Relaxed point defects in Sb8Se3S9 (P-1)

Each is one defect in a periodic cell, named by the atoms that it adds and removes. Nearby atoms may have rearranged, and its site needn't be the most stable one. Unless it was free, the lattice is the bulk crystal's, which may come from another functional.

One interstitial Ag atom (AgS36Sb32Se12, atomic moments summing to 0.5 μB), relaxed in r2SCAN+rVV10:
81
Lattice="3.897 -0.0726 11.6005 7.7452 11.2952 0.0063 -7.7472 11.2939 0.0051" pbc="T T T"
Sb -4.89 7.578 0.306
Sb -1.045 18.672 0.333
Sb -1.063 7.458 0.355
S -4.877 12.675 0.547
S 2.858 12.807 0.529
Se -1.013 12.832 0.624
Se 6.785 12.943 0.598
S 0.509 5.958 1.495
S -3.039 6.333 1.466
S -2.782 17.365 1.471
S 0.984 17.623 1.458
Ag 2.628 7.098 1.697
Sb -6.798 10.849 1.731
Sb -3.017 10.95 1.688
Sb 0.988 10.837 1.805
Sb 4.72 10.935 1.76
S -4.909 9.147 2.342
Se -0.99 9.074 2.499
Se 6.655 9.085 2.467
S 2.911 9.342 2.592
Se 0.964 3.417 3.421
Se 0.96 14.715 3.372
S 4.88 14.763 3.441
S -2.92 14.776 3.513
Sb -0.945 5.237 4.113
Sb -1.02 16.54 4.104
Sb 2.874 16.574 4.101
Sb 2.975 5.279 4.214
S -4.83 11.965 4.406
S -0.98 11.953 4.406
S 2.898 12.041 4.529
S 6.845 11.952 4.488
S 1.003 18.227 5.21
S 0.991 7.001 5.278
S 4.824 6.977 5.294
S -2.96 7.103 5.318
Sb -2.894 13.196 5.501
Sb 1.039 1.897 5.596
Sb 0.916 13.191 5.577
Sb 4.747 13.482 5.56
Sb 6.785 9.765 5.91
Sb -0.977 9.283 6.122
Sb 2.925 9.389 6.12
Sb 2.913 20.565 6.12
S 2.959 15.476 6.328
S -1.003 15.535 6.377
S 6.757 15.557 6.421
S 2.882 4.247 6.454
S -2.912 10.552 7.184
S 0.953 10.597 7.218
S 4.873 10.618 7.258
S 8.688 10.642 7.258
Sb 4.799 5.923 7.53
Sb 0.905 17.248 7.472
Sb 4.885 17.324 7.539
Sb 0.936 6.027 7.551
S 6.793 7.692 8.095
S -0.976 7.787 8.172
Se 2.899 7.848 8.297
Se 2.837 19.128 8.303
Se -2.854 13.496 9.064
Se 4.82 13.493 9.101
S 0.989 13.409 9.225
S 8.682 13.497 9.205
Sb 10.612 11.757 9.829
Sb -0.919 11.613 9.882
Sb 2.897 11.633 9.865
Sb 6.821 11.653 9.919
S -0.91 16.191 10.016
S 6.743 16.304 10.142
S 2.845 4.914 10.164
S 2.885 16.225 10.227
Sb 7.39 7.254 10.601
Se -2.97 9.823 10.92
Se 4.899 9.779 10.998
S 0.965 9.882 11.046
S 8.728 10.02 11.05
Sb 4.724 3.668 11.309
Sb 1.003 14.847 11.307
Sb 8.624 14.935 11.257
Sb 4.87 14.989 11.278

One interstitial Ag atom (AgS36Sb32Se12, charge +2, atomic moments summing to 0.7 μB), relaxed in r2SCAN+rVV10:
81
Lattice="3.897 -0.0726 11.6005 7.7452 11.2952 0.0063 -7.7472 11.2939 0.0051" pbc="T T T"
Sb -0.996 7.105 0.005
Sb 3.066 7.724 0.227
Sb -4.795 7.644 0.29
Sb -0.91 18.833 0.274
S -4.903 12.89 0.44
S 2.923 12.637 0.581
Se 6.733 12.762 0.636
Se -0.922 12.785 0.665
S 0.962 6.278 1.312
S -2.844 17.62 1.374
S 1.056 17.634 1.385
S -2.865 6.35 1.485
Sb 1.156 11.106 1.647
Sb -6.748 10.864 1.75
Sb 4.952 10.906 1.738
Sb -2.999 10.972 1.753
S -4.886 9.148 2.334
S 2.948 9.072 2.362
Se 6.846 9.061 2.49
Ag 0.633 8.243 2.862
Se -1.678 9.107 3.079
Se 1.002 3.411 3.318
Se 1.012 14.73 3.339
S -2.898 14.793 3.42
S 4.838 14.757 3.434
Sb -1.002 5.182 4.109
Sb 2.961 5.241 4.087
Sb 2.925 16.547 4.119
Sb -0.977 16.569 4.1
S -4.807 11.929 4.383
S 2.915 11.909 4.381
S 6.778 11.946 4.394
S -0.954 11.969 4.372
S 0.968 6.982 5.249
S 0.983 18.265 5.239
S -2.866 7.018 5.328
S 4.859 7.012 5.255
Sb -2.879 13.258 5.429
Sb 0.983 1.86 5.483
Sb 0.982 13.154 5.499
Sb 4.854 13.247 5.451
Sb 2.915 9.382 6.128
Sb 2.927 20.654 6.098
Sb -0.986 9.224 6.199
Sb 6.79 9.284 6.166
S 2.919 4.25 6.336
S -0.967 15.515 6.325
S 6.779 15.467 6.35
S 2.918 15.54 6.366
S -2.893 10.573 7.205
S 0.972 10.612 7.22
S 4.867 10.579 7.235
S 8.722 10.607 7.207
Sb 0.927 5.966 7.519
Sb 4.873 5.952 7.471
Sb 4.84 17.242 7.539
Sb 0.95 17.266 7.494
S -0.96 7.717 8.216
S 6.795 7.735 8.159
Se 2.89 7.794 8.26
Se 2.891 19.101 8.263
Se -2.961 13.482 9.024
Se 4.931 13.46 9.12
S 1.058 13.462 9.234
S 8.692 13.451 9.273
Sb 2.902 11.714 9.835
Sb 10.632 11.707 9.803
Sb -0.811 11.627 9.866
Sb 6.782 11.581 9.866
S 6.811 16.281 10.145
S 2.81 4.936 10.176
S -0.897 16.18 10.159
S 2.978 16.24 10.167
Se -2.845 9.813 10.929
Se 4.851 9.772 10.984
S 8.735 9.74 11.127
S 0.97 9.974 11.058
Sb 5.068 3.488 11.273
Sb 1.036 14.997 11.288
Sb 8.644 14.961 11.286
Sb 4.894 15.057 11.295
